Relaxed structures: In0.4375Ga0.5625As0.125P0.875/Al0.8125Ga0.1875As0.875P0.125 on GaAs(001)

Each layer is strained to the substrate's lattice, and an alloy is one quasirandom cell.

A superlattice of the two layers (Al19As24Ga17In12P24), relaxed in r2SCAN:
96
Lattice="7.9917 0 0 0 7.9917 0 0 0 33.8515" pbc="T T T"
Ga 4.064 4.027 0.634
Ga 7.927 4.06 0.635
In 7.97 7.936 0.687
In 4.017 7.977 0.722
As 2.012 4.014 1.949
P 5.981 4.097 2.04
P 1.989 0.006 2.179
P 6.002 7.896 2.259
In 2.019 2.039 3.629
In 5.982 2.058 3.583
Ga 5.973 5.942 3.564
In 2.033 5.973 3.634
P 7.875 5.885 4.954
P 7.983 2.109 5.099
P 4.126 5.982 5.065
P 4.014 1.998 5.178
Ga 4.034 4.024 6.423
Ga 7.951 4.047 6.409
In 7.957 7.946 6.414
Ga 4.049 7.953 6.451
P 1.991 4.11 7.659
P 5.998 4.009 7.774
P 2.092 7.876 7.793
P 5.915 7.987 7.903
In 1.974 2.047 9.129
Ga 6.01 2.046 9.125
Ga 2.014 5.938 9.143
Ga 5.978 5.953 9.151
P 7.984 5.916 10.44
P 4.002 5.891 10.475
As 4.105 2.099 10.602
P 7.871 2.089 10.554
Ga 7.904 4.045 11.889
In 7.944 7.961 11.946
Ga 4.071 4.087 11.974
In 4.028 7.908 11.993
As 1.974 4.014 13.23
P 1.979 0.001 13.417
P 6.008 4.127 13.359
P 6.001 7.876 13.543
In 5.989 2.049 14.844
In 1.999 2.02 14.885
In 1.979 5.987 14.901
Ga 6.007 5.957 14.89
P 4.094 5.971 16.311
P 7.887 5.974 16.337
P 4.006 2.015 16.416
P 7.978 2.014 16.402
Al 4.023 7.959 17.638
Al 7.961 7.975 17.635
Al 4.011 4.025 17.679
Al 7.973 4.01 17.672
As 1.991 7.962 19.017
As 1.991 4.021 19.066
As 5.998 4.002 19.092
As 5.997 7.983 19.074
Al 1.996 1.979 20.428
Al 5.994 1.993 20.466
Ga 1.953 6.008 20.498
Ga 6.037 5.995 20.5
As 0.006 1.985 21.855
As 3.989 1.983 21.854
As 3.999 6.002 21.867
P 7.987 6.003 21.868
Al 0.001 4.035 23.205
Al 3.995 3.992 23.242
Al 7.953 7.949 23.24
Al 4.037 7.988 23.277
As 1.989 3.998 24.631
As 6.003 3.998 24.632
As 1.99 7.984 24.619
P 6.003 7.983 24.619
Al 6 1.945 25.988
Al 1.993 1.987 26.027
Ga 1.999 5.999 26.036
Al 5.994 6.04 25.995
As 4.004 1.974 27.423
As 7.984 1.974 27.418
As 4.007 6.01 27.428
As 7.982 6.009 27.425
Al 4.002 3.998 28.808
Al 7.987 3.99 28.795
Al 0.011 7.989 28.855
Al 3.987 7.982 28.871
As 1.99 3.982 30.202
As 6.002 3.992 30.201
As 1.988 7.99 30.299
As 6.005 7.984 30.259
Al 6 2.017 31.628
Ga 6.042 5.964 31.645
Al 1.995 2.032 31.677
Ga 1.947 5.945 31.666
As 4.025 2.077 33.038
As 4.007 5.928 32.997
P 7.979 5.911 33.015
As 7.966 2.083 33.055
